Relaxed structures: ZrPdAs

One point defect at a time was put into ZrPdAs: Pd-on-Zr antisite; As-on-Pd antisite; As interstitial. The perfect cell has 27 atoms. Its lattice was held, and the atoms relaxed.

ZrPdAs (P31m), relaxed in r2SCAN:
{"group": "P31m", "cell": {"a": 6.731, "c": 3.964}, "sites": [["As", "1a", 0, 0, 0.9993], ["As", "2b", "1/3", "2/3", 0.5005], ["Pd", "3c", 0, 0.2627, 0.4996], ["Zr", "3c", 0, 0.5958, 0.0004]]}

ZrPdAs (P31m), relaxed in PBEsol:
{"group": "P31m", "cell": {"a": 6.664, "c": 3.935}, "sites": [["As", "1a", 0, 0, 0.9996], ["As", "2b", "1/3", "2/3", 0.5003], ["Pd", "3c", 0, 0.2601, 0.4997], ["Zr", "3c", 0, 0.5935, 0.0002]]}

ZrPdAs (P31m), relaxed in r2SCAN+D3(BJ)-ATM:
{"group": "P31m", "cell": {"a": 6.708, "c": 3.951}, "sites": [["As", "1a", 0, 0, 0.9996], ["As", "2b", "1/3", "2/3", 0.5003], ["Pd", "3c", 0, 0.262, 0.4998], ["Zr", "3c", 0, 0.5951, 0.0002]]}

A neutral Pd-on-Zr antisite in ZrPdAs (P31m), 27-atom cell, relaxed in r2SCAN:
27
Lattice="3.3654 -5.8291 -3.9643 -6.7308 0 -3.9643 3.3654 5.8291 -3.9643" pbc="T T T"
Pd -0.843 -1.517 -9.931
Pd 1.735 -0.028 -9.931
Pd -0.891 1.543 -9.853
Zr 1.38 -2.391 -7.96
Zr -2.022 -3.439 -7.927
Zr -2.77 -0.056 -7.933
As 0.013 -0.023 -7.943
Zr 3.989 0.032 -7.927
Zr 1.433 2.371 -7.933
Zr -2.004 3.471 -7.916
Pd 2.468 -4.275 -5.967
As -3.348 -1.955 -5.97
Pd -0.835 -1.54 -5.969
Pd 1.752 -0.047 -5.969
Pd -0.864 1.497 -5.996
As 3.367 1.922 -5.97
As -0.005 -3.917 -5.95
As 3.394 -1.954 -5.95
Pd -4.964 0.01 -5.894
As -3.362 1.942 -5.947
As -0.001 3.882 -5.947
Pd 2.473 4.303 -5.894
As 3.354 -5.81 -3.968
Zr -2.712 -0.035 -3.971
As -0.009 0.016 -3.956
Zr 1.386 2.331 -3.971
Pd 1.25 -2.164 -3.866

A neutral Pd-on-Zr antisite in ZrPdAs (P31m), 27-atom cell, relaxed in PBEsol:
27
Lattice="3.3321 -5.7713 -3.9346 -6.6641 0 -3.9346 3.3321 5.7713 -3.9346" pbc="T T T"
Pd -0.841 -1.493 -9.854
Pd 1.713 -0.018 -9.854
Pd -0.878 1.52 -9.804
Zr -1.997 -3.398 -7.865
Zr 1.37 -2.372 -7.905
Zr -2.752 -0.045 -7.875
As 0.006 -0.011 -7.891
Zr 3.941 0.031 -7.865
Zr 1.415 2.361 -7.875
Zr -1.974 3.42 -7.846
Pd 2.454 -4.25 -5.908
As 0.004 -3.861 -5.897
As -3.324 -1.929 -5.926
As 3.342 -1.934 -5.897
Pd -0.828 -1.503 -5.923
Pd -4.935 0.003 -5.857
Pd 1.716 -0.034 -5.923
Pd -0.847 1.467 -5.937
As -3.333 1.92 -5.9
As 3.333 1.915 -5.926
As 0.003 3.846 -5.9
Pd 2.465 4.276 -5.857
As 3.327 -5.762 -3.932
Pd 1.275 -2.209 -3.874
Zr -2.693 -0.022 -3.938
As 0.007 -0.011 -3.922
Zr 1.365 2.321 -3.938

A neutral As-on-Pd antisite in ZrPdAs (P31m), 27-atom cell, relaxed in r2SCAN (doubtful: the result may have an error that comes from the set-up or the analysis):
27
Lattice="3.3654 -5.8291 -3.9643 -6.7308 0 -3.9643 3.3654 5.8291 -3.9643" pbc="T T T"
As -0.948 1.643 -9.959
Pd -0.831 -1.625 -9.874
Pd 1.823 -0.093 -9.874
Zr -2.567 0.182 -8.122
Zr 1.126 2.315 -8.122
Zr -1.966 3.406 -8.102
As -3.276 5.675 -7.989
Zr 1.433 -2.482 -7.907
As 0.13 -0.224 -7.887
Zr -2.166 -3.492 -7.751
Zr 4.107 0.13 -7.751
As -3.219 -1.626 -6.023
Pd -0.859 1.487 -6.012
As -3.323 1.938 -5.973
As 3.018 1.975 -6.023
As -0.017 3.847 -5.973
Pd 2.49 -4.312 -5.879
As 0.002 -3.919 -5.878
As 3.393 -1.961 -5.878
Pd -0.743 -1.547 -5.849
Pd 1.711 -0.13 -5.849
Zr -2.767 0.03 -3.953
Zr 1.358 2.411 -3.953
As -0.07 0.122 -3.944
Zr 1.382 -2.393 -3.797
Pd -0.956 -1.456 -2.062
Pd 1.739 0.1 -2.062

A neutral As-on-Pd antisite in ZrPdAs (P31m), 27-atom cell, relaxed in PBEsol (doubtful: the result may have an error that comes from the set-up or the analysis):
27
Lattice="3.3321 -5.7713 -3.9346 -6.6641 0 -3.9346 3.3321 5.7713 -3.9346" pbc="T T T"
As -0.923 1.599 -9.885
Pd -0.814 -1.569 -9.815
Pd 1.765 -0.079 -9.815
Zr -2.576 0.145 -8.023
Zr 1.162 2.304 -8.023
Zr -1.949 3.376 -8.023
As -3.256 5.639 -7.939
Zr 1.418 -2.456 -7.843
As 0.116 -0.201 -7.827
Zr -2.073 -3.44 -7.735
Zr 4.016 0.075 -7.735
As -3.21 -1.658 -5.964
Pd -0.852 1.476 -5.961
As 3.041 1.95 -5.964
As -3.3 1.926 -5.928
As -0.018 3.821 -5.928
Pd 2.468 -4.274 -5.826
As 0.003 -3.877 -5.83
As 3.356 -1.941 -5.83
Pd -0.754 -1.509 -5.821
Pd 1.684 -0.101 -5.821
Zr -2.742 0.033 -3.921
As -0.059 0.103 -3.911
Zr 1.342 2.391 -3.921
Zr 1.368 -2.37 -3.79
Pd -0.935 -1.45 -2.039
Pd 1.723 0.085 -2.039

A neutral As interstitial in ZrPdAs (P31m), 27-atom cell, relaxed in r2SCAN:
28
Lattice="3.3654 -5.8291 -3.9643 -6.7308 0 -3.9643 3.3654 5.8291 -3.9643" pbc="T T T"
Pd -1.079 -1.364 -10.168
Pd 1.523 -0.202 -9.86
Pd -0.498 1.515 -9.511
Zr -2.153 -3.493 -8.032
Zr -2.531 -0.072 -8.021
Zr 1.109 -2.308 -7.925
Zr -1.93 3.126 -7.828
Zr 3.233 0.041 -7.705
Zr 1.5 2.823 -7.72
As 0.339 0.303 -7.591
Pd -0.889 -1.473 -6.148
As -3.35 -1.919 -5.984
As -3.44 2.006 -5.957
As -0.232 -3.907 -5.948
As 3.2 -2.006 -5.898
As -0.158 3.833 -5.797
As 3.244 1.949 -5.734
Pd -0.962 1.388 -5.557
Pd 1.565 -0.11 -5.345
Pd 2.193 4.571 -5.247
As -5.661 -0.28 -4.32
Zr -3.027 -0.016 -3.978
Zr 1.317 -2.601 -3.85
Zr 1.189 2.39 -3.904
As 2.292 -5.022 -3.821
As -0.429 -0.545 -3.755
Pd 1.802 0.059 -2.624
Pd -1.087 1.493 -2.371

A neutral As interstitial in ZrPdAs (P31m), 27-atom cell, relaxed in PBEsol:
28
Lattice="3.3321 -5.7713 -3.9346 -6.6641 0 -3.9346 3.3321 5.7713 -3.9346" pbc="T T T"
Pd -1.051 -1.355 -10.09
Pd 1.502 -0.175 -9.796
Pd -0.522 1.511 -9.454
Zr -2.122 -3.443 -7.968
Zr 1.085 -2.298 -7.86
Zr -2.49 -0.083 -7.949
Zr -1.919 3.104 -7.762
Zr 3.208 0.022 -7.657
Zr 1.466 2.765 -7.642
As 0.321 0.281 -7.543
Pd -0.882 -1.471 -6.041
As -0.229 -3.877 -5.888
As 3.167 -1.981 -5.852
As -3.322 -1.895 -5.928
As -3.408 1.983 -5.915
As -0.166 3.803 -5.755
As 3.228 1.922 -5.696
Pd -0.949 1.376 -5.553
Pd 1.557 -0.089 -5.327
Pd 2.189 4.513 -5.237
As -5.603 -0.267 -4.303
Zr -2.994 -0.003 -3.949
Zr 1.172 2.371 -3.879
As 2.271 -4.977 -3.797
Zr 1.297 -2.571 -3.828
As -0.419 -0.523 -3.722
Pd 1.79 0.056 -2.611
Pd -1.067 1.476 -2.32

A neutral As interstitial in ZrPdAs (P31m), 27-atom cell, relaxed in r2SCAN+D3(BJ)-ATM:
28
Lattice="3.354 -5.8092 -3.9506 -6.7079 0 -3.9506 3.354 5.8092 -3.9506" pbc="T T T"
Pd -1.071 -1.361 -10.128
Pd 1.515 -0.197 -9.823
Pd -0.508 1.51 -9.483
Zr -2.144 -3.48 -8.004
Zr -2.524 -0.071 -7.989
Zr 1.107 -2.299 -7.895
Zr -1.921 3.113 -7.795
Zr 3.226 0.04 -7.681
Zr 1.493 2.809 -7.695
As 0.332 0.303 -7.565
Pd -0.888 -1.47 -6.125
As -3.344 -1.912 -5.963
As -0.231 -3.895 -5.927
As 3.19 -1.997 -5.877
As -3.43 1.998 -5.933
As -0.155 3.822 -5.776
As 3.236 1.945 -5.716
Pd -0.959 1.384 -5.535
Pd 1.561 -0.105 -5.331
Pd 2.199 4.55 -5.237
As -5.643 -0.281 -4.303
Zr -3.018 -0.018 -3.962
Zr 1.189 2.384 -3.889
As 2.286 -5.005 -3.816
Zr 1.31 -2.592 -3.839
As -0.428 -0.543 -3.746
Pd 1.789 0.058 -2.614
Pd -1.079 1.487 -2.364
